Relaxed structures: Nb10Si6C

In Nb10Si6C, every Nb atom was replaced by Ti, Mo or Ta. Each began in the structure of Nb10Si6C, and the atoms and the lattice relaxed within its symmetry.

Nb10Si6C (P-31m), relaxed in PBEsol (VASP):
{"group": "P-31m", "cell": {"a": 7.523, "c": 5.214}, "sites": [["C", "1a", 0, 0, 0], ["Nb", "2c", "1/3", "2/3", 0], ["Nb", "2d", "1/3", "2/3", 0.5], ["Nb", "6k", 0, 0.2407, 0.2442], ["Si", "6k", 0, 0.3996, 0.742]]}

Ti10Si6C (P-31m), relaxed in PBEsol (VASP):
{"group": "P-31m", "cell": {"a": 7.393, "c": 5.093}, "sites": [["C", "1a", 0, 0, 0], ["Si", "6k", 0, 0.4002, 0.7483], ["Ti", "2c", "1/3", "2/3", 0], ["Ti", "2d", "1/3", "2/3", 0.5], ["Ti", "6k", 0, 0.2393, 0.2421]]}

Mo10Si6C (P-31m), relaxed in PBEsol (VASP):
{"group": "P-31m", "cell": {"a": 7.281, "c": 5.032}, "sites": [["C", "1a", 0, 0, 0], ["Mo", "2c", "1/3", "2/3", 0], ["Mo", "2d", "1/3", "2/3", 0.5], ["Mo", "6k", 0, 0.2391, 0.248], ["Si", "6k", 0, 0.3983, 0.7465]]}

Ta10Si6C (P-31m), relaxed in PBEsol (VASP):
{"group": "P-31m", "cell": {"a": 7.493, "c": 5.21}, "sites": [["C", "1a", 0, 0, 0], ["Si", "6k", 0, 0.4002, 0.7422], ["Ta", "2c", "1/3", "2/3", 0], ["Ta", "2d", "1/3", "2/3", 0.5], ["Ta", "6k", 0, 0.2409, 0.2466]]}

Mo10Si6C (P-31m), held on the lattice of Nb10Si6C, relaxed in r2SCAN (VASP):
{"group": "P-31m", "cell": {"a": 7.564, "c": 5.246}, "sites": [["C", "1a", 0, 0, 0], ["Mo", "2c", "1/3", "2/3", 0], ["Mo", "2d", "1/3", "2/3", 0.5], ["Mo", "6k", 0, 0.2376, 0.2428], ["Si", "6k", 0, 0.397, 0.7452]]}

Mo10Si6C (P-31m), held on the lattice of Nb10Si6C, relaxed in PBEsol (VASP):
{"group": "P-31m", "cell": {"a": 7.523, "c": 5.214}, "sites": [["C", "1a", 0, 0, 0], ["Mo", "2c", "1/3", "2/3", 0], ["Mo", "2d", "1/3", "2/3", 0.5], ["Mo", "6k", 0, 0.2368, 0.243], ["Si", "6k", 0, 0.3974, 0.7457]]}
